Relaxed surfaces of LaPO4 (P21/c)

Miller indices refer to the conventional cell with roughly a = 6.5 Å, b = 7.1 Å, c = 8.3 Å, beta = 126.6°. A slab's termination, or an adsorbate's site, needn't be the most stable one. Unless it was free, the lattice is the bulk crystal's, which may come from another functional.

A (031) slab (20 La, 80 O and 20 P atoms), relaxed in r2SCAN:
120
Lattice="6.5112 0 0 -1.7585 21.254 0 0 0 28.4513" pbc="T T F"
O 0.68 19.541 7.985
O 1.689 1.104 8.35
O 6.102 2.637 8.264
O 2.667 20.998 8.787
P 1.785 19.723 9.013
P 0.751 2.084 9.084
O 2.865 18.619 9.074
La 3.965 2.048 9.177
O 0.851 16.396 9.208
La -1.345 20.065 9.215
O 1.032 12.257 9.533
O 3.072 13.911 9.563
O 1.693 3.176 9.652
O -1.189 17.75 10.026
O 0.086 1.198 10.2
O -1.213 15.344 10.246
P -0.236 16.553 10.248
O 4.126 4.293 10.275
P 2.068 13.032 10.346
La 2.98 16.447 10.261
La 5.396 12.995 10.446
O 0.99 19.868 10.359
O 1.267 8.771 10.539
O 3.276 7.128 10.631
O 5.979 5.933 11.047
O 3.015 12.139 11.206
O 1.16 13.961 11.219
P 5.112 4.688 11.388
P 2.4 8.154 11.36
O 3.98 1.465 11.514
La 1.908 4.914 11.471
La 5.691 8.224 11.532
O 6.167 3.605 11.616
O 0.46 16.713 11.637
O 4.646 20.075 11.675
O 3.397 9.195 11.941
O 2.864 18.219 11.954
O -0.777 10.913 12.168
O 1.659 7.347 12.489
O 3.175 15.391 12.518
O 4.219 4.928 12.628
La 0.567 19.104 12.639
P 3.768 19.238 12.647
O 2.064 0.325 12.737
La 6.282 1.392 12.651
P 3.008 1.525 12.707
O 2.1 2.76 12.65
O 5.101 13.693 12.69
P 0.12 11.064 13.434
O 1.041 12.282 13.403
P 4.157 14.669 13.446
O 2.798 20.197 13.372
La 3.308 11.18 13.474
La 0.888 14.796 13.472
O 1.056 9.854 13.575
O 4.775 18.55 13.576
O 5.633 7.729 13.842
O 3.897 1.628 13.972
O 1.466 5.073 14.054
O 5.111 15.644 14.126
O 6.152 3.24 14.326
O 3.287 13.812 14.397
O 0.855 17.256 14.479
O -0.88 11.156 14.609
O -0.022 0.335 14.876
O 3.696 9.031 14.877
La 3.864 4.088 14.979
P 0.596 4.216 15.005
O 3.712 6.603 15.049
La 1.444 7.705 14.977
P 4.632 7.82 15.017
O 0.196 19.942 15.08
P 1.745 17.36 15.744
O 2.689 18.56 15.714
O -0.348 5.192 15.761
O 0.534 13.957 15.823
O 2.652 16.124 15.801
La 4.982 17.493 15.8
P -0.774 20.9 15.804
La 2.427 21.035 15.812
O 1.578 3.493 15.933
O 3.094 11.538 15.962
O 5.529 7.972 16.283
O 1.889 0.665 16.497
O 1.356 9.689 16.51
O 4.293 2.171 16.815
O 5.096 15.279 16.835
O -1.652 20.063 16.777
La 5.573 10.661 16.919
O 0.772 17.419 16.937
La 2.845 13.97 16.98
P 2.352 10.73 17.091
P -0.359 14.197 17.064
O 3.592 4.924 17.232
O 1.737 6.746 17.245
O 5.285 12.952 17.404
O 1.477 11.756 17.821
O 3.486 10.114 17.913
La 5.868 5.89 18.005
P 2.685 5.853 18.105
O 2.004 20.27 18.092
P 4.989 2.331 18.203
La 1.773 2.438 18.191
O 5.966 3.54 18.205
O 0.627 14.591 18.176
O 4.666 17.686 18.251
O 5.941 1.135 18.425
O 3.06 15.708 18.799
O 1.681 4.973 18.888
O 3.721 6.627 18.919
O 3.902 2.488 19.244
La 4.339 20.073 19.236
La 0.787 16.836 19.274
O 1.888 0.265 19.378
P 4.001 16.8 19.368
P 1.209 20.415 19.438
O 0.328 19.14 19.664
O 3.063 17.781 20.102
O 5.162 16.247 20.187
O 2.314 20.597 20.466
